Relaxed structures from a DFT study of SiH4 adsorbed on fluorinated α-Al2O3(1-102), with 8.2 terminal F and 8.2 bridging F per nm²

They can include metastable forms and reference structures, such as a clean host or a free molecule. Learned potentials proposed many of the starting structures, and made any amorphous part.

A slab (Al60F40H4O70Si), relaxed in r2SCAN+rVV10 with the first 60 atoms held:
175
Lattice="10.7983 0 0 0.6738 11.2722 0 0 0 29" pbc="T T F"
F 8.85 0.266 5
F 0.411 1.904 5.001
F 4.666 2.52 5.001
F 7.024 4.159 5.001
F 0.482 4.775 5.001
F 2.84 6.413 5.001
F 7.095 7.029 5
F 9.453 8.667 5.001
F 2.911 9.284 5.001
F 5.269 10.922 5.001
F 1.98 0.335 6.452
F 6.678 0.714 6.452
F 8.594 2.59 6.452
F 2.493 2.968 6.452
F 4.409 4.844 6.452
F 9.107 5.222 6.452
F 11.023 7.099 6.452
F 4.922 7.477 6.452
F 6.838 9.353 6.452
F 0.738 9.731 6.452
Al 8.525 0.551 6.565
Al 0.829 1.789 6.566
Al 4.34 2.805 6.566
Al 7.442 4.043 6.566
Al 10.954 5.06 6.566
Al 3.258 6.297 6.566
Al 6.769 7.314 6.565
Al 9.871 8.552 6.565
Al 2.585 9.569 6.565
Al 5.686 10.806 6.566
O 10.213 0.896 7.395
O 4.372 1.134 7.395
O 6.029 3.15 7.395
O 10.986 3.389 7.395
O 1.844 5.405 7.395
O 6.801 5.643 7.395
O 8.458 7.659 7.395
O 2.617 7.898 7.395
O 4.273 9.914 7.395
O 9.231 10.152 7.395
Al 2.865 0.33 8.176
Al 6.187 1.45 8.176
Al 9.479 2.585 8.176
Al 2.002 3.704 8.176
Al 5.295 4.839 8.176
Al 8.616 5.959 8.176
Al 1.11 7.094 8.176
Al 4.431 8.213 8.176
Al 7.724 9.348 8.176
Al 11.045 10.468 8.176
O 8.004 1.367 8.489
O 1.796 1.802 8.488
O 3.819 3.622 8.489
O 8.411 4.057 8.489
O 10.433 5.876 8.489
O 4.226 6.311 8.489
O 6.248 8.13 8.489
O 10.84 8.565 8.489
O 2.063 10.385 8.489
O 6.655 10.82 8.489
O 5.492 1.727 9.851
O 10.092 2.158 9.85
O 1.308 3.981 9.851
O 5.908 4.412 9.851
O 7.921 6.236 9.851
O 1.723 6.666 9.851
O 3.737 8.49 9.851
O 8.337 8.921 9.85
O 10.351 10.744 9.85
O 4.152 11.175 9.851
Al 8.59 0.929 10.191
Al 1.109 2.051 10.191
Al 4.405 3.184 10.191
Al 7.722 4.306 10.191
Al 11.019 5.438 10.191
Al 3.538 6.56 10.191
Al 6.835 7.693 10.191
Al 10.152 8.814 10.191
Al 2.65 9.947 10.191
Al 5.967 11.069 10.191
O 7.099 0.093 10.911
O 1.231 0.346 10.912
O 2.914 2.348 10.911
O 7.845 2.601 10.912
O 9.528 4.602 10.912
O 3.66 4.855 10.912
O 5.343 6.856 10.912
O 10.273 7.11 10.912
O 1.159 9.111 10.912
O 6.089 9.364 10.912
Al 3.038 0.643 11.632
Al 6.353 1.765 11.633
Al 9.651 2.898 11.633
Al 2.168 4.02 11.633
Al 5.466 5.152 11.633
Al 8.782 6.274 11.633
Al 1.282 7.406 11.633
Al 4.598 8.528 11.633
Al 7.896 9.661 11.633
Al 11.211 10.783 11.632
O 4.852 0.537 11.976
O 9.451 0.968 11.974
O 0.667 2.792 11.975
O 5.267 3.222 11.976
O 7.281 5.045 11.975
O 1.082 5.476 11.976
O 3.095 7.3 11.976
O 7.695 7.731 11.975
O 9.71 9.555 11.975
O 3.511 9.985 11.975
O 2.35 0.893 13.332
O 6.942 1.329 13.334
O 8.964 3.149 13.335
O 2.756 3.583 13.333
O 4.778 5.402 13.334
O 9.37 5.837 13.334
O 0.593 7.656 13.334
O 5.185 8.092 13.333
O 7.207 9.912 13.333
O 1.001 10.345 13.333
Al 5.467 0.109 13.65
Al 8.757 1.245 13.649
Al 1.282 2.362 13.649
Al 7.895 4.619 13.65
Al 7 8.009 13.649
Al 10.324 9.126 13.649
Al 2.816 10.263 13.649
Al 4.571 3.499 13.65
Al 0.385 5.755 13.651
Al 3.709 6.872 13.651
O 10.571 1.559 14.427
O 4.732 1.799 14.434
O 6.389 3.816 14.435
O 0.546 4.056 14.435
O 2.2 6.071 14.437
O 7.16 6.306 14.431
O 8.816 8.326 14.43
O 2.975 8.563 14.434
O 4.632 10.579 14.433
O 9.589 10.817 14.433
Al 3.32 0.906 15.262
Al 6.419 2.147 15.263
Al 9.934 3.159 15.26
Al 2.233 4.399 15.262
Al 5.747 5.416 15.26
Al 8.844 6.657 15.264
Al 1.564 7.671 15.264
Al 4.663 8.909 15.261
Al 8.178 9.924 15.262
Al 11.276 11.164 15.26
F 6.353 0.106 15.371
F 8.268 1.986 15.374
F 2.168 2.357 15.369
F 4.082 4.235 15.368
F 8.789 4.616 15.379
F 10.685 6.496 15.376
F 4.595 6.87 15.37
F 6.509 8.748 15.371
F 11.21 9.122 15.371
F 2.325 11.001 15.371
F 10.28 0.16 16.828
F 3.732 0.79 16.828
F 6.096 2.426 16.83
F 10.391 2.993 16.81
F 1.93 4.671 16.833
F 6.144 5.304 16.83
F 8.462 6.984 16.81
F 1.973 7.551 16.831
F 4.338 9.189 16.828
F 8.59 9.819 16.829
H 10.447 5.557 18.109
H 8.356 4.353 18.257
Si 9.448 4.979 19.041
H 10.106 3.951 19.878
H 8.888 6.056 19.887

A slab (Al60F40H4O70Si), relaxed in r2SCAN+rVV10 with the first 60 atoms held:
175
Lattice="10.7983 0 0 0.6738 11.2722 0 0 0 29" pbc="T T F"
F 8.85 0.266 5
F 0.411 1.904 5.001
F 4.666 2.52 5.001
F 7.024 4.159 5.001
F 0.482 4.775 5.001
F 2.84 6.413 5.001
F 7.095 7.029 5
F 9.453 8.667 5.001
F 2.911 9.284 5.001
F 5.269 10.922 5.001
F 1.98 0.335 6.452
F 6.678 0.714 6.452
F 8.594 2.59 6.452
F 2.493 2.968 6.452
F 4.409 4.844 6.452
F 9.107 5.222 6.452
F 11.023 7.099 6.452
F 4.922 7.477 6.452
F 6.838 9.353 6.452
F 0.738 9.731 6.452
Al 8.525 0.551 6.565
Al 0.829 1.789 6.566
Al 4.34 2.805 6.566
Al 7.442 4.043 6.566
Al 10.954 5.06 6.566
Al 3.258 6.297 6.566
Al 6.769 7.314 6.565
Al 9.871 8.552 6.565
Al 2.585 9.569 6.565
Al 5.686 10.806 6.566
O 10.213 0.896 7.395
O 4.372 1.134 7.395
O 6.029 3.15 7.395
O 10.986 3.389 7.395
O 1.844 5.405 7.395
O 6.801 5.643 7.395
O 8.458 7.659 7.395
O 2.617 7.898 7.395
O 4.273 9.914 7.395
O 9.231 10.152 7.395
Al 2.865 0.33 8.176
Al 6.187 1.45 8.176
Al 9.479 2.585 8.176
Al 2.002 3.704 8.176
Al 5.295 4.839 8.176
Al 8.616 5.959 8.176
Al 1.11 7.094 8.176
Al 4.431 8.213 8.176
Al 7.724 9.348 8.176
Al 11.045 10.468 8.176
O 8.004 1.367 8.489
O 1.796 1.802 8.488
O 3.819 3.622 8.489
O 8.411 4.057 8.489
O 10.433 5.876 8.489
O 4.226 6.311 8.489
O 6.248 8.13 8.489
O 10.84 8.565 8.489
O 2.063 10.385 8.489
O 6.655 10.82 8.489
O 5.492 1.727 9.851
O 10.092 2.158 9.85
O 1.308 3.981 9.851
O 5.908 4.412 9.851
O 7.921 6.236 9.851
O 1.723 6.666 9.851
O 3.737 8.49 9.851
O 8.337 8.921 9.85
O 10.351 10.744 9.85
O 4.152 11.175 9.85
Al 8.59 0.929 10.191
Al 1.109 2.051 10.191
Al 4.405 3.184 10.191
Al 7.722 4.306 10.192
Al 11.019 5.438 10.191
Al 3.538 6.56 10.192
Al 6.835 7.693 10.191
Al 10.152 8.814 10.191
Al 2.65 9.947 10.191
Al 5.967 11.069 10.191
O 7.099 0.093 10.911
O 1.23 0.346 10.912
O 2.914 2.348 10.911
O 7.845 2.601 10.912
O 9.528 4.602 10.911
O 3.66 4.855 10.912
O 5.343 6.856 10.912
O 10.273 7.109 10.912
O 1.159 9.111 10.912
O 6.089 9.364 10.911
Al 3.038 0.643 11.632
Al 6.353 1.765 11.633
Al 9.651 2.898 11.633
Al 2.168 4.02 11.633
Al 5.466 5.152 11.633
Al 8.782 6.274 11.633
Al 1.281 7.406 11.633
Al 4.598 8.528 11.633
Al 7.896 9.661 11.633
Al 11.211 10.783 11.633
O 4.852 0.537 11.976
O 9.451 0.968 11.974
O 0.667 2.792 11.976
O 5.266 3.222 11.976
O 7.28 5.045 11.975
O 1.082 5.476 11.976
O 3.096 7.3 11.976
O 7.695 7.731 11.975
O 9.71 9.555 11.975
O 3.511 9.985 11.975
O 2.35 0.893 13.332
O 6.942 1.329 13.334
O 8.964 3.149 13.336
O 2.756 3.583 13.333
O 4.778 5.402 13.334
O 9.37 5.836 13.333
O 0.593 7.656 13.334
O 5.185 8.092 13.334
O 7.207 9.912 13.333
O 1.001 10.345 13.333
Al 8.757 1.244 13.649
Al 1.282 2.362 13.649
Al 7.895 4.619 13.65
Al 7.001 8.009 13.65
Al 10.324 9.126 13.649
Al 2.816 10.263 13.649
Al 5.467 0.109 13.65
Al 4.571 3.499 13.65
Al 0.385 5.755 13.651
Al 3.709 6.872 13.651
O 10.571 1.559 14.427
O 4.732 1.799 14.434
O 6.389 3.816 14.434
O 0.546 4.056 14.435
O 2.2 6.071 14.436
O 7.16 6.306 14.431
O 8.816 8.325 14.43
O 2.975 8.563 14.434
O 4.632 10.579 14.433
O 9.589 10.817 14.433
Al 3.32 0.906 15.262
Al 6.419 2.147 15.263
Al 9.933 3.159 15.259
Al 2.233 4.399 15.262
Al 5.747 5.415 15.259
Al 8.844 6.657 15.266
Al 1.564 7.671 15.264
Al 4.663 8.909 15.261
Al 8.178 9.923 15.263
Al 11.276 11.164 15.261
F 6.353 0.106 15.371
F 8.268 1.986 15.374
F 2.168 2.357 15.369
F 4.082 4.236 15.368
F 8.789 4.617 15.379
F 10.685 6.496 15.376
F 4.595 6.87 15.37
F 6.51 8.748 15.371
F 11.21 9.122 15.371
F 2.325 11.001 15.371
F 10.281 0.161 16.829
F 3.732 0.79 16.828
F 6.096 2.426 16.829
F 10.389 2.994 16.81
F 1.93 4.67 16.833
F 6.145 5.304 16.829
F 8.463 6.985 16.811
F 1.973 7.551 16.831
F 4.338 9.189 16.827
F 8.591 9.819 16.829
H 10.454 5.557 18.107
H 8.363 4.357 18.272
Si 9.463 4.979 19.047
H 10.128 3.95 19.877
H 8.913 6.055 19.9

A slab (Al60F40H4O70Si), relaxed in r2SCAN+rVV10 with the first 60 atoms held:
175
Lattice="10.7983 0 0 0.6738 11.2722 0 0 0 29" pbc="T T F"
F 8.85 0.266 5
F 0.411 1.904 5.001
F 4.666 2.52 5.001
F 7.024 4.159 5.001
F 0.482 4.775 5.001
F 2.84 6.413 5.001
F 7.095 7.029 5
F 9.453 8.667 5.001
F 2.911 9.284 5.001
F 5.269 10.922 5.001
F 1.98 0.335 6.452
F 6.678 0.714 6.452
F 8.594 2.59 6.452
F 2.493 2.968 6.452
F 4.409 4.844 6.452
F 9.107 5.222 6.452
F 11.023 7.099 6.452
F 4.922 7.477 6.452
F 6.838 9.353 6.452
F 0.738 9.731 6.452
Al 8.525 0.551 6.565
Al 0.829 1.789 6.566
Al 4.34 2.805 6.566
Al 7.442 4.043 6.566
Al 10.954 5.06 6.566
Al 3.258 6.297 6.566
Al 6.769 7.314 6.565
Al 9.871 8.552 6.565
Al 2.585 9.569 6.565
Al 5.686 10.806 6.566
O 10.213 0.896 7.395
O 4.372 1.134 7.395
O 6.029 3.15 7.395
O 10.986 3.389 7.395
O 1.844 5.405 7.395
O 6.801 5.643 7.395
O 8.458 7.659 7.395
O 2.617 7.898 7.395
O 4.273 9.914 7.395
O 9.231 10.152 7.395
Al 2.865 0.33 8.176
Al 6.187 1.45 8.176
Al 9.479 2.585 8.176
Al 2.002 3.704 8.176
Al 5.295 4.839 8.176
Al 8.616 5.959 8.176
Al 1.11 7.094 8.176
Al 4.431 8.213 8.176
Al 7.724 9.348 8.176
Al 11.045 10.468 8.176
O 8.004 1.367 8.489
O 1.796 1.802 8.488
O 3.819 3.622 8.489
O 8.411 4.057 8.489
O 10.433 5.876 8.489
O 4.226 6.311 8.489
O 6.248 8.13 8.489
O 10.84 8.565 8.489
O 2.063 10.385 8.489
O 6.655 10.82 8.489
O 5.493 1.727 9.851
O 10.092 2.157 9.85
O 1.308 3.981 9.85
O 5.908 4.412 9.851
O 7.921 6.236 9.851
O 1.723 6.666 9.851
O 3.737 8.49 9.851
O 8.337 8.92 9.851
O 10.35 10.744 9.851
O 4.152 11.175 9.85
Al 8.59 0.929 10.191
Al 1.108 2.051 10.191
Al 4.406 3.184 10.191
Al 7.723 4.306 10.192
Al 11.019 5.438 10.191
Al 3.538 6.56 10.192
Al 6.835 7.693 10.192
Al 10.151 8.814 10.191
Al 2.65 9.947 10.191
Al 5.967 11.069 10.192
O 7.099 0.093 10.912
O 1.23 0.346 10.912
O 2.915 2.347 10.91
O 7.844 2.601 10.912
O 9.528 4.602 10.912
O 3.66 4.855 10.912
O 5.344 6.856 10.912
O 10.273 7.11 10.912
O 1.159 9.111 10.912
O 6.089 9.364 10.912
Al 3.037 0.643 11.632
Al 6.353 1.765 11.633
Al 9.651 2.897 11.633
Al 2.168 4.02 11.632
Al 5.467 5.152 11.633
Al 8.782 6.274 11.634
Al 1.282 7.406 11.633
Al 4.598 8.529 11.633
Al 7.895 9.661 11.634
Al 11.211 10.783 11.633
O 4.852 0.536 11.975
O 9.45 0.967 11.975
O 0.666 2.791 11.975
O 5.267 3.222 11.976
O 7.281 5.046 11.977
O 1.082 5.477 11.975
O 3.096 7.3 11.976
O 7.696 7.731 11.977
O 9.709 9.555 11.976
O 3.511 9.985 11.975
O 2.348 0.893 13.333
O 6.942 1.33 13.336
O 8.962 3.147 13.334
O 2.756 3.582 13.33
O 4.779 5.402 13.334
O 9.37 5.837 13.335
O 0.593 7.656 13.333
O 5.186 8.092 13.333
O 7.208 9.912 13.336
O 1 10.346 13.334
Al 5.465 0.109 13.65
Al 1.281 2.364 13.649
Al 4.569 3.499 13.649
Al 0.387 5.754 13.649
Al 3.71 6.872 13.65
Al 2.815 10.263 13.65
Al 8.757 1.246 13.65
Al 7.897 4.617 13.651
Al 7.001 8.008 13.652
Al 10.324 9.126 13.65
O 10.569 1.56 14.431
O 4.729 1.797 14.427
O 6.389 3.817 14.435
O 0.547 4.055 14.431
O 2.202 6.07 14.433
O 7.162 6.307 14.437
O 8.816 8.325 14.436
O 2.975 8.563 14.433
O 4.632 10.579 14.433
O 9.589 10.819 14.436
Al 3.319 0.907 15.26
Al 6.416 2.146 15.259
Al 9.937 3.159 15.265
Al 2.232 4.4 15.264
Al 5.746 5.415 15.261
Al 8.848 6.656 15.265
Al 1.564 7.669 15.262
Al 4.662 8.909 15.262
Al 8.178 9.926 15.263
Al 11.277 11.163 15.26
F 6.353 0.109 15.375
F 8.263 1.991 15.38
F 2.169 2.361 15.37
F 4.078 4.236 15.368
F 8.79 4.609 15.377
F 10.694 6.492 15.373
F 4.594 6.87 15.369
F 6.509 8.746 15.373
F 11.209 9.121 15.37
F 2.325 11 15.369
F 10.289 0.161 16.83
F 3.722 0.784 16.828
F 6.028 2.434 16.811
F 10.423 3.022 16.81
F 1.917 4.692 16.829
F 6.139 5.311 16.832
F 8.524 6.931 16.832
F 1.975 7.557 16.828
F 4.34 9.188 16.829
F 8.587 9.807 16.83
H 8.135 3.911 18.091
H 8.289 1.505 18.275
Si 8.198 2.772 19.041
H 6.97 2.764 19.867
H 9.397 2.915 19.895

A slab (Al60F40H4O70Si), relaxed in r2SCAN+rVV10 with the first 60 atoms held:
175
Lattice="10.7983 0 0 0.6738 11.2722 0 0 0 29" pbc="T T F"
F 8.85 0.266 5
F 0.411 1.904 5.001
F 4.666 2.52 5.001
F 7.024 4.159 5.001
F 0.482 4.775 5.001
F 2.84 6.413 5.001
F 7.095 7.029 5
F 9.453 8.667 5.001
F 2.911 9.284 5.001
F 5.269 10.922 5.001
F 1.98 0.335 6.452
F 6.678 0.714 6.452
F 8.594 2.59 6.452
F 2.493 2.968 6.452
F 4.409 4.844 6.452
F 9.107 5.222 6.452
F 11.023 7.099 6.452
F 4.922 7.477 6.452
F 6.838 9.353 6.452
F 0.738 9.731 6.452
Al 8.525 0.551 6.565
Al 0.829 1.789 6.566
Al 4.34 2.805 6.566
Al 7.442 4.043 6.566
Al 10.954 5.06 6.566
Al 3.258 6.297 6.566
Al 6.769 7.314 6.565
Al 9.871 8.552 6.565
Al 2.585 9.569 6.565
Al 5.686 10.806 6.566
O 10.213 0.896 7.395
O 4.372 1.134 7.395
O 6.029 3.15 7.395
O 10.986 3.389 7.395
O 1.844 5.405 7.395
O 6.801 5.643 7.395
O 8.458 7.659 7.395
O 2.617 7.898 7.395
O 4.273 9.914 7.395
O 9.231 10.152 7.395
Al 2.865 0.33 8.176
Al 6.187 1.45 8.176
Al 9.479 2.585 8.176
Al 2.002 3.704 8.176
Al 5.295 4.839 8.176
Al 8.616 5.959 8.176
Al 1.11 7.094 8.176
Al 4.431 8.213 8.176
Al 7.724 9.348 8.176
Al 11.045 10.468 8.176
O 8.004 1.367 8.489
O 1.796 1.802 8.488
O 3.819 3.622 8.489
O 8.411 4.057 8.489
O 10.433 5.876 8.489
O 4.226 6.311 8.489
O 6.248 8.13 8.489
O 10.84 8.565 8.489
O 2.063 10.385 8.489
O 6.655 10.82 8.489
O 5.492 1.727 9.85
O 10.093 2.158 9.851
O 1.308 3.981 9.851
O 5.908 4.412 9.851
O 7.922 6.236 9.851
O 1.723 6.666 9.851
O 3.737 8.49 9.851
O 8.337 8.921 9.851
O 10.351 10.745 9.851
O 4.152 11.175 9.851
Al 8.59 0.929 10.192
Al 1.109 2.051 10.192
Al 4.405 3.184 10.192
Al 7.723 4.306 10.192
Al 11.02 5.439 10.192
Al 3.538 6.56 10.192
Al 6.835 7.693 10.192
Al 10.152 8.815 10.192
Al 2.65 9.947 10.192
Al 5.967 11.069 10.191
O 7.099 0.093 10.911
O 1.231 0.347 10.912
O 2.914 2.348 10.912
O 7.845 2.601 10.912
O 9.529 4.602 10.912
O 3.659 4.855 10.912
O 5.343 6.856 10.912
O 10.274 7.11 10.913
O 1.159 9.111 10.913
O 6.089 9.364 10.912
Al 3.037 0.643 11.633
Al 6.353 1.765 11.632
Al 9.652 2.897 11.633
Al 2.168 4.02 11.634
Al 5.466 5.152 11.633
Al 8.783 6.274 11.633
Al 1.282 7.406 11.634
Al 4.597 8.528 11.633
Al 7.896 9.661 11.633
Al 11.212 10.783 11.634
O 4.851 0.537 11.975
O 9.452 0.968 11.976
O 0.667 2.792 11.977
O 5.266 3.222 11.975
O 7.281 5.046 11.976
O 1.082 5.477 11.977
O 3.096 7.3 11.977
O 7.696 7.731 11.976
O 9.71 9.554 11.975
O 3.51 9.985 11.976
O 2.349 0.893 13.335
O 6.941 1.328 13.331
O 8.964 3.148 13.334
O 2.756 3.582 13.335
O 4.777 5.402 13.333
O 9.371 5.837 13.334
O 0.594 7.658 13.336
O 5.185 8.091 13.334
O 7.207 9.911 13.333
O 1.002 10.348 13.336
Al 5.466 0.11 13.649
Al 8.754 1.245 13.649
Al 4.571 3.5 13.65
Al 7 8.009 13.65
Al 10.323 9.127 13.65
Al 1.283 2.363 13.652
Al 7.895 4.618 13.65
Al 0.387 5.754 13.652
Al 3.711 6.872 13.651
Al 2.817 10.264 13.651
O 10.574 1.562 14.436
O 4.732 1.8 14.431
O 6.387 3.816 14.433
O 0.548 4.052 14.438
O 2.202 6.071 14.436
O 7.16 6.309 14.433
O 8.817 8.324 14.433
O 2.975 8.565 14.436
O 4.629 10.578 14.431
O 9.588 10.815 14.427
Al 3.323 0.905 15.265
Al 6.416 2.146 15.263
Al 9.931 3.16 15.262
Al 2.234 4.401 15.266
Al 5.749 5.415 15.263
Al 8.846 6.655 15.262
Al 1.564 7.672 15.264
Al 4.664 8.909 15.261
Al 8.178 9.925 15.26
Al 11.275 11.164 15.26
F 6.353 0.107 15.37
F 8.263 1.982 15.369
F 2.177 2.356 15.377
F 4.081 4.238 15.373
F 8.779 4.615 15.37
F 10.694 6.492 15.373
F 4.596 6.866 15.37
F 6.51 8.746 15.369
F 11.211 9.127 15.375
F 2.323 11.009 15.38
F 10.211 0.181 16.811
F 3.808 0.767 16.81
F 6.101 2.437 16.829
F 10.324 3.056 16.833
F 1.91 4.677 16.833
F 6.159 5.303 16.829
F 8.524 6.933 16.829
F 1.974 7.553 16.83
F 4.35 9.178 16.83
F 8.58 9.801 16.828
H 1.522 1.65 18.09
H 2.348 10.516 18.266
Si 1.579 0.509 19.036
H 0.349 0.499 19.857
H 2.776 0.649 19.896
